Relaxed structures from a DFT study of a Si dangling bond (backed by two Si and one Ge, a centre of the Pb family) near the interface of SiO2 on Si0.75Ge0.25(001) strained to Si

They can include metastable forms and reference structures, such as a clean host or a free molecule. Learned potentials proposed many of the starting structures, and made any amorphous part.

A reaction's end (Ge20H8NO69Si113, net moment 1 μB), relaxed in r2SCAN:
211
Lattice="10.8886 0 0 0 10.8886 0 0.5327 0.1803 30.2467" pbc="T T T"
O 2.824 8.196 0.164
O 8.335 2.708 0.257
Si 4.413 4.111 0.644
Si 1.668 7.099 0.607
Si 3.945 9.319 0.639
Si 1.289 1.278 0.718
Si 7.258 1.562 0.769
Si 9.45 3.776 0.849
Si 7.461 7.376 0.768
Si 9.152 9.1 0.757
Si 2.823 5.413 1.854
Si 2.835 0.04 1.979
Si 8.329 5.523 1.976
Si 0.105 8.201 1.976
Si 5.589 8.203 1.951
Si 5.691 2.767 2.061
Si 8.299 10.848 2.102
Si 0.053 2.604 2.188
Si 4.222 1.405 3.333
Si 1.508 4.071 3.325
Si 4.211 6.776 3.267
Si 7.006 4.151 3.405
Si 9.707 6.806 3.384
Si 1.477 9.555 3.352
Si 6.859 9.552 3.415
Si 9.618 1.277 3.529
Si 2.882 2.762 4.717
Si 2.877 8.173 4.661
Si 8.304 8.188 4.717
Si 8.317 2.757 4.788
Ge 0.147 5.411 4.767
Ge 5.54 5.448 4.751
Ge 0.13 10.821 4.85
Ge 5.515 10.912 4.796
Ge 1.541 6.837 6.136
Si 4.16 9.503 6.147
Ge 1.524 1.4 6.157
Ge 6.934 1.412 6.184
Si 4.195 4.082 6.164
Si 9.667 4.063 6.186
Ge 6.95 6.843 6.152
Si 9.614 9.479 6.199
Si 8.308 5.433 7.529
Si 2.874 5.451 7.548
Si 5.549 8.197 7.535
Si 11.009 8.156 7.539
Si 2.849 10.878 7.537
Si 11.019 2.731 7.565
Si 5.551 2.76 7.557
Si 8.297 10.889 7.553
Si 4.185 1.387 8.88
Si 9.641 1.375 8.923
Si 1.516 4.076 8.902
Si 6.952 4.088 8.906
Si 4.209 6.834 8.917
Si 9.655 6.796 8.89
Si 1.483 9.52 8.892
Si 6.919 9.54 8.903
Si 8.299 8.168 10.229
Si 2.882 2.747 10.281
Si 8.299 2.75 10.3
Ge 5.575 5.441 10.299
Ge 11.007 5.412 10.282
Si 2.856 8.208 10.28
Ge 5.524 10.914 10.277
Ge 11.001 10.867 10.299
Si 9.602 9.484 11.649
Ge 1.534 1.377 11.69
Ge 6.884 1.422 11.711
Si 4.217 4.076 11.706
Si 9.655 4.07 11.709
Ge 1.519 6.805 11.681
Ge 6.976 6.837 11.705
Si 4.166 9.573 11.694
Si 10.948 8.124 13.014
Si 5.558 8.243 13.008
Si 8.221 10.828 12.986
Si 11.038 2.727 13.053
Si 2.916 5.45 13.081
Si 8.335 5.436 13.102
Si 2.861 10.914 13.149
Si 5.524 2.782 13.176
Si 9.59 1.305 14.248
Si 1.421 9.453 14.34
Si 1.555 4.069 14.408
Si 4.269 6.906 14.396
Si 6.885 9.532 14.435
Si 6.964 4.142 14.503
Si 9.655 6.815 14.489
Si 4.18 1.416 14.592
Si 10.871 10.773 15.586
Si 8.349 2.657 15.705
Si 2.805 8.18 15.735
Ge 11.097 5.436 15.809
Si 8.281 8.217 15.8
Ge 5.771 5.743 15.855
Ge 5.573 10.894 15.926
Si 3.01 2.986 15.956
O 1.012 0.94 16.314
Si 10.027 3.678 16.965
Si 4.209 4.605 17.094
Si 1.817 6.58 17.138
Si 9.412 9.755 17.099
Si 7.289 1.156 17.159
Si 3.99 9.571 17.17
Si 0.746 2.082 17.441
O 2.265 2.674 17.45
Ge 6.987 7.151 17.502
O 3.032 5.613 17.661
O 8.367 10.905 17.659
H 2.015 10.737 17.889
N 2.949 10.501 18.183
H 9.611 4.046 18.327
O 5.015 3.973 18.359
O 10.001 8.963 18.414
O 6.792 2.001 18.466
O 1.1 7.2 18.457
Si 5.403 8.512 18.641
H 3.324 0.317 18.802
O 11.16 1.266 18.763
Si 6.314 3.4 19.126
O 7.546 4.461 19.181
O 9.598 6.418 19.23
Si 10.634 7.676 19.186
Si 8.019 6.013 19.402
O 5.947 9.845 19.472
O 4.884 7.467 19.806
H 2.816 9.324 19.898
Si 10.885 1.283 20.357
O 5.826 3.11 20.623
O 9.299 1.226 20.728
O 11.037 8.162 20.673
O 0.646 2.647 20.894
O 4.629 0.787 21
O 7.736 6.322 20.985
Si 5.638 10.408 20.965
O 0.669 10.824 20.967
O 3.238 2.961 21.253
Si 4.601 7.662 21.396
Si 4.699 2.339 21.478
O 1.591 4.989 21.63
Si 10.922 9.474 21.609
O 7.019 10.94 21.59
O 3.071 7.263 21.722
Si 8.579 0.284 21.849
Si 1.765 3.37 21.799
O 4.973 9.192 21.809
O 9.335 9.741 21.848
O 5.534 6.675 22.27
Si 7.03 6.103 22.434
Si 2.337 6.09 22.553
O 6.998 4.539 22.883
O 5.201 2.519 23.009
O 0.767 9.206 23.014
O 8.744 0.979 23.291
O 1.489 2.85 23.3
O 3.459 5.244 23.358
O 1.345 6.73 23.649
O 7.754 6.952 23.609
Si 6.201 3.493 23.843
H 1.948 3.249 24.047
Si 0.676 8.099 24.183
O 10.041 7.775 24.531
Si 8.091 1.206 24.743
O 7.194 2.552 24.699
O 5.336 4.362 24.901
Si 3.916 5.12 24.892
Si 8.607 7.22 24.956
O 7.197 10.79 25.151
O 1.403 8.657 25.496
O 2.746 4.205 25.554
O 4.04 6.574 25.572
O 9.318 1.439 25.77
O 8.752 5.812 25.761
O 7.953 8.353 25.922
O 5.437 8.83 25.956
H 2.857 10.627 26.132
Si 6.885 9.55 26.159
O 0.759 2.69 26.401
Si 4.541 7.664 26.662
Si 2.161 9.457 26.676
Si 10.156 2.238 26.889
Si 2.034 3.569 26.858
O 9.362 3.613 27.239
Si 8.977 5.193 27.24
O 3.251 8.408 27.302
O 3.118 2.622 27.588
O 5.289 4.161 27.661
O 6.928 10.186 27.657
O 1.63 4.789 27.827
O 5.402 6.841 27.772
O 1.088 9.961 27.782
O 10.184 6.037 27.948
O 5.377 1.454 27.977
O 10.352 1.196 28.121
O 7.604 5.369 28.066
Si 4.571 2.826 28.259
Si 6.022 5.453 28.338
Si 6.16 0.24 28.726
Si 0.586 5.54 28.801
Si 11.027 10.772 28.81
O 9.92 9.752 29.424
O 1.389 6.746 29.519
O 5.108 10.206 29.545
H 7.71 7.326 29.579
O 7.229 0.944 29.706
O 4.426 3.121 29.848
O 10.929 4.465 29.868
O 5.769 5.371 29.945
H 2.344 2.413 29.984
O 0.974 0.342 30.112

A reaction's end (Ge20H8NO69Si113, net moment 1 μB), relaxed in HSE06:
211
Lattice="10.8886 0 0 0 10.8886 0 0.5327 0.1803 30.2467" pbc="T T T"
O 2.835 8.199 0.175
O 8.336 2.719 0.275
Si 1.681 7.104 0.623
Si 1.302 1.281 0.727
Si 4.428 4.127 0.653
Si 3.952 9.321 0.657
Si 7.264 1.571 0.786
Si 7.478 7.386 0.796
Si 9.168 9.113 0.775
Si 9.451 3.783 0.866
Si 2.84 5.425 1.867
Si 2.834 0.035 1.992
Si 8.337 5.529 1.997
Si 0.115 8.205 1.988
Si 5.599 8.21 1.963
Si 5.694 2.773 2.069
Si 8.308 10.857 2.114
Si 0.063 2.607 2.19
Si 4.223 1.409 3.335
Si 1.521 4.074 3.324
Si 4.222 6.787 3.278
Si 7.01 4.155 3.414
Si 9.716 6.813 3.393
Si 1.484 9.555 3.364
Si 6.869 9.558 3.421
Si 9.626 1.287 3.536
Si 2.89 2.768 4.715
Si 2.886 8.177 4.665
Si 8.312 8.196 4.714
Ge 5.518 0.028 4.796
Si 8.322 2.764 4.788
Ge 0.156 5.411 4.766
Ge 5.547 5.455 4.758
Ge 0.136 10.827 4.855
Ge 1.549 6.839 6.138
Si 4.164 9.505 6.148
Ge 1.535 1.407 6.161
Ge 6.94 1.418 6.183
Si 4.198 4.085 6.163
Si 9.672 4.064 6.185
Ge 6.961 6.852 6.157
Si 9.617 9.482 6.198
Si 2.878 5.447 7.545
Si 8.316 5.432 7.525
Si 5.55 8.203 7.532
Si 11.007 8.158 7.529
Si 2.857 10.874 7.534
Si 8.299 10.888 7.546
Si 11.018 2.733 7.56
Si 5.551 2.765 7.55
Si 4.192 1.387 8.869
Si 9.637 1.381 8.908
Si 1.518 4.075 8.892
Si 6.959 4.085 8.892
Si 4.206 6.839 8.905
Si 9.656 6.801 8.88
Si 1.485 9.516 8.877
Si 6.925 9.541 8.895
Si 8.299 8.167 10.206
Si 2.881 2.739 10.252
Si 8.301 2.749 10.275
Ge 5.571 5.436 10.273
Ge 11.007 5.411 10.264
Si 2.851 8.207 10.255
Ge 5.532 10.918 10.265
Ge 10.988 10.857 10.275
Si 9.592 9.474 11.633
Ge 1.525 1.375 11.658
Ge 6.902 1.425 11.707
Si 4.213 4.06 11.67
Si 9.648 4.068 11.682
Ge 1.523 6.804 11.669
Ge 6.975 6.836 11.679
Si 4.153 9.576 11.66
Si 11.023 2.727 13.012
Si 2.916 5.416 13.038
Si 10.928 8.119 12.983
Si 5.536 8.241 12.959
Si 8.237 10.813 12.975
Si 5.511 2.785 13.137
Si 8.326 5.424 13.067
Si 2.85 10.901 13.104
Si 9.61 1.3 14.229
Si 4.268 6.876 14.332
Si 1.407 9.45 14.293
Si 1.542 4.058 14.364
Si 6.865 9.515 14.39
Si 4.144 1.433 14.526
Si 6.954 4.132 14.464
Si 9.628 6.814 14.45
Si 8.338 2.641 15.648
Si 2.775 8.123 15.645
Si 10.85 10.734 15.558
Ge 11.074 5.425 15.752
Ge 5.752 5.728 15.812
Si 8.24 8.199 15.76
Si 2.992 2.989 15.9
Ge 5.567 10.933 15.853
O 1.015 0.804 16.417
Si 10.016 3.657 16.9
Si 4.077 9.463 17.011
Si 9.367 9.73 17.043
Si 7.286 1.157 17.121
Si 4.186 4.599 17.05
Si 1.793 6.553 17.088
Si 0.73 2.07 17.413
O 2.269 2.609 17.4
Ge 6.976 7.115 17.477
H 2.197 10.954 17.451
O 3.005 5.595 17.633
O 8.342 10.89 17.62
N 2.897 10.499 18.065
O 5.007 3.965 18.311
H 9.62 4.009 18.276
O 6.778 1.999 18.426
O 1.099 7.243 18.397
O 9.968 8.945 18.363
H 3.368 0.343 18.595
Si 5.417 8.494 18.613
H 2.381 9.93 18.734
O 11.167 1.351 18.795
Si 6.301 3.398 19.081
Si 10.615 7.669 19.129
O 7.542 4.445 19.153
O 9.601 6.399 19.198
Si 8.021 5.992 19.379
O 5.899 9.85 19.434
O 4.786 7.515 19.773
Si 10.877 1.301 20.375
O 5.802 3.113 20.575
O 11.046 8.174 20.604
O 9.295 1.222 20.742
O 4.619 0.794 20.947
Si 5.624 10.415 20.933
O 0.667 10.801 20.903
O 0.629 2.63 20.986
O 7.75 6.301 20.963
O 3.223 2.954 21.244
Si 4.691 2.346 21.445
Si 4.584 7.67 21.378
Si 10.904 9.464 21.564
O 7.011 10.915 21.554
O 1.591 4.981 21.67
O 3.06 7.265 21.712
Si 8.566 0.265 21.838
Si 1.772 3.366 21.844
O 4.912 9.216 21.761
O 9.323 9.725 21.798
O 5.559 6.714 22.221
Si 7.042 6.109 22.414
Si 2.336 6.1 22.57
O 6.965 4.551 22.864
O 5.209 2.508 22.967
O 0.753 9.202 22.962
O 8.726 0.924 23.289
O 1.552 2.844 23.348
O 3.473 5.28 23.368
O 1.346 6.757 23.649
O 7.768 6.945 23.591
Si 6.19 3.486 23.818
H 1.975 3.273 24.096
Si 0.67 8.129 24.166
O 10.036 7.806 24.511
O 7.2 2.55 24.649
Si 8.09 1.205 24.741
O 5.314 4.323 24.886
Si 3.92 5.122 24.903
Si 8.61 7.236 24.946
O 7.188 10.809 25.177
O 1.402 8.722 25.452
O 2.731 4.231 25.558
O 4.082 6.57 25.574
O 9.327 1.47 25.739
O 8.774 5.84 25.757
O 7.944 8.372 25.895
O 5.436 8.839 25.98
Si 6.881 9.564 26.178
H 2.876 10.644 26.154
O 0.767 2.701 26.413
Si 4.543 7.666 26.675
Si 2.157 9.475 26.669
Si 10.159 2.25 26.88
Si 2.039 3.583 26.871
O 9.363 3.628 27.217
Si 8.992 5.21 27.235
O 3.228 8.395 27.273
O 3.141 2.645 27.577
O 5.317 4.167 27.662
O 6.926 10.196 27.672
O 1.633 4.791 27.844
O 5.394 6.845 27.787
O 1.074 9.965 27.764
O 10.202 6.04 27.944
O 5.381 1.464 27.998
O 7.613 5.398 28.045
O 10.337 1.188 28.091
Si 4.587 2.844 28.268
Si 6.036 5.463 28.346
Si 6.163 0.251 28.75
Si 0.591 5.545 28.819
Si 11.028 10.782 28.803
O 9.937 9.765 29.441
O 1.4 6.741 29.538
H 7.735 7.327 29.608
O 5.116 10.215 29.565
O 7.233 0.955 29.721
O 4.426 3.155 29.845
O 10.915 4.478 29.876
O 5.795 5.373 29.948
H 2.394 2.42 30.02
O 0.994 0.379 30.074

A reaction's end (Ge20H8NO69Si113, net moment 1 μB), relaxed in HSE06:
211
Lattice="10.8886 0 0 0 10.8886 0 0.5327 0.1803 30.2467" pbc="T T T"
O 2.842 8.183 0.184
O 8.345 2.71 0.273
Si 4.42 4.115 0.646
Si 1.685 7.09 0.618
Si 1.304 1.254 0.717
Si 3.95 9.309 0.666
Si 7.268 1.566 0.775
Si 7.48 7.372 0.781
Si 9.167 9.1 0.763
Si 9.464 3.772 0.857
Si 2.844 5.413 1.865
Si 2.837 0.023 1.993
Si 8.345 5.518 1.981
Si 0.119 8.197 1.974
Si 5.608 8.196 1.956
Si 5.7 2.765 2.055
Si 8.314 10.847 2.1
Si 0.078 2.596 2.179
Si 4.239 1.394 3.319
Si 1.533 4.059 3.318
Si 4.233 6.772 3.269
Si 7.02 4.145 3.396
Si 9.727 6.801 3.376
Si 1.488 9.542 3.356
Si 6.881 9.545 3.409
Si 9.64 1.272 3.519
Si 2.913 2.751 4.7
Ge 0.172 5.405 4.75
Ge 5.563 5.442 4.745
Si 2.899 8.168 4.653
Si 8.329 8.184 4.702
Si 8.338 2.755 4.768
Ge 0.149 10.818 4.844
Ge 5.535 10.908 4.78
Ge 1.561 1.391 6.14
Si 4.223 4.064 6.146
Ge 1.566 6.827 6.12
Ge 6.981 6.836 6.137
Si 4.185 9.497 6.129
Ge 6.96 1.406 6.16
Si 9.69 4.057 6.161
Si 9.637 9.468 6.184
Si 0.168 2.735 7.526
Si 5.586 2.753 7.538
Si 2.901 5.434 7.515
Si 8.342 5.428 7.509
Si 0.146 8.147 7.519
Si 5.579 8.195 7.507
Si 2.88 10.863 7.522
Si 8.324 10.885 7.524
Si 4.218 1.378 8.85
Si 9.693 1.37 8.862
Si 1.533 4.086 8.875
Si 6.997 4.076 8.882
Si 4.242 6.814 8.865
Si 9.685 6.79 8.872
Si 1.516 9.495 8.872
Si 6.95 9.537 8.87
Si 2.902 2.747 10.223
Si 8.388 2.749 10.241
Si 2.885 8.153 10.237
Si 8.329 8.169 10.195
Ge 5.561 10.907 10.245
Ge 5.612 5.443 10.253
Ge 11.043 5.426 10.281
Ge 11.028 10.862 10.251
Ge 1.558 1.379 11.628
Ge 6.985 1.411 11.623
Si 4.227 4.085 11.63
Si 4.198 9.519 11.616
Si 9.64 9.481 11.61
Si 9.707 4.065 11.701
Ge 1.557 6.799 11.714
Ge 7.009 6.836 11.665
Si 11.097 2.713 13.044
Si 5.608 2.803 12.999
Si 5.582 8.225 12.975
Si 10.992 8.181 13.017
Si 8.263 10.807 12.953
Si 2.887 10.869 13.015
Si 2.953 5.398 13.097
Si 8.371 5.451 13.066
Si 4.372 1.296 14.234
Si 9.628 1.299 14.204
Si 6.938 4.161 14.403
Si 9.696 6.837 14.449
Si 4.277 6.905 14.369
Si 1.454 9.543 14.355
Si 6.916 9.508 14.4
Si 1.641 3.981 14.46
Si 8.303 2.667 15.55
Si 10.902 10.866 15.642
Ge 11.15 5.443 15.739
Si 2.829 8.215 15.691
Ge 5.743 5.71 15.829
Si 8.296 8.203 15.792
Ge 5.576 10.898 15.836
H 3.417 1.751 16.247
Si 2.788 3.081 16.388
O 0.896 1.109 16.465
Si 9.843 3.805 16.823
Si 7.256 1.221 17.052
Si 1.805 6.661 17.11
Si 3.985 9.617 17.147
Si 9.378 9.799 17.077
Si 4.185 4.702 17.212
Ge 6.967 7.134 17.494
Si 0.435 2.229 17.569
O 8.313 10.959 17.572
H 2.167 0.168 17.675
O 3.07 5.807 17.704
O 1.843 3.013 17.771
H 9.259 4.334 18.052
N 2.891 10.51 18.113
O 6.751 2.125 18.318
O 1.021 7.291 18.378
O 9.901 9.017 18.422
O 5.042 4.176 18.488
Si 5.394 8.549 18.63
O 10.815 1.362 18.826
H 3.196 10.931 18.977
Si 6.315 3.442 19.148
Si 10.584 7.742 19.161
O 7.559 4.47 19.325
O 9.573 6.47 19.256
Si 8.007 6.039 19.447
O 5.944 9.845 19.514
O 4.802 7.519 19.772
Si 10.738 1.333 20.43
O 5.817 2.993 20.598
O 11.036 8.221 20.634
O 9.181 1.274 20.882
O 0.583 2.662 20.934
O 4.56 0.746 21.029
O 7.729 6.391 21.021
Si 5.59 10.387 21.005
O 0.576 10.87 20.96
O 3.203 2.953 21.228
Si 4.546 7.647 21.369
Si 4.653 2.308 21.467
O 1.555 4.975 21.649
Si 10.867 9.503 21.593
O 3.017 7.246 21.679
O 6.942 10.899 21.698
Si 1.74 3.36 21.805
O 4.875 9.175 21.804
O 9.276 9.721 21.833
Si 8.503 0.247 21.94
O 5.492 6.67 22.228
Si 6.99 6.119 22.441
Si 2.289 6.098 22.547
O 6.945 4.548 22.861
O 5.151 2.526 22.992
O 0.722 9.239 22.993
O 1.507 2.824 23.306
O 8.718 0.866 23.401
O 3.416 5.282 23.367
O 1.294 6.764 23.62
O 7.673 6.947 23.652
Si 6.155 3.495 23.819
H 1.956 3.235 24.049
Si 0.623 8.128 24.157
O 9.982 7.808 24.48
O 7.159 2.558 24.662
Si 8.032 1.207 24.808
O 5.292 4.355 24.882
Si 3.879 5.123 24.892
Si 8.571 7.244 24.961
O 7.106 10.828 25.239
O 2.711 4.202 25.546
O 1.341 8.673 25.478
O 4.019 6.563 25.587
O 9.245 1.473 25.836
O 8.772 5.854 25.779
O 7.927 8.384 25.924
O 5.405 8.819 25.997
H 2.834 10.614 26.1
Si 6.842 9.553 26.206
O 0.735 2.687 26.42
Si 4.498 7.654 26.681
Si 2.119 9.459 26.653
Si 10.131 2.259 26.924
Si 2.013 3.571 26.858
O 9.362 3.651 27.264
Si 8.977 5.228 27.256
O 3.193 8.397 27.284
O 3.113 2.643 27.584
O 5.305 4.152 27.666
O 6.897 10.162 27.71
O 1.606 4.795 27.816
O 5.347 6.83 27.796
O 1.06 9.986 27.758
O 5.358 1.453 28.002
O 10.178 6.06 27.984
O 10.337 1.212 28.147
O 7.589 5.412 28.051
Si 4.564 2.834 28.265
Si 6.011 5.457 28.343
Si 6.144 0.247 28.758
Si 0.586 5.543 28.813
Si 11.018 10.779 28.812
O 9.924 9.751 29.431
O 1.41 6.728 29.535
H 7.733 7.316 29.595
O 5.097 10.227 29.588
O 7.223 0.958 29.716
O 4.406 3.146 29.847
O 10.938 4.465 29.877
O 5.781 5.365 29.949
H 2.385 2.37 29.983
O 0.98 0.333 30.107
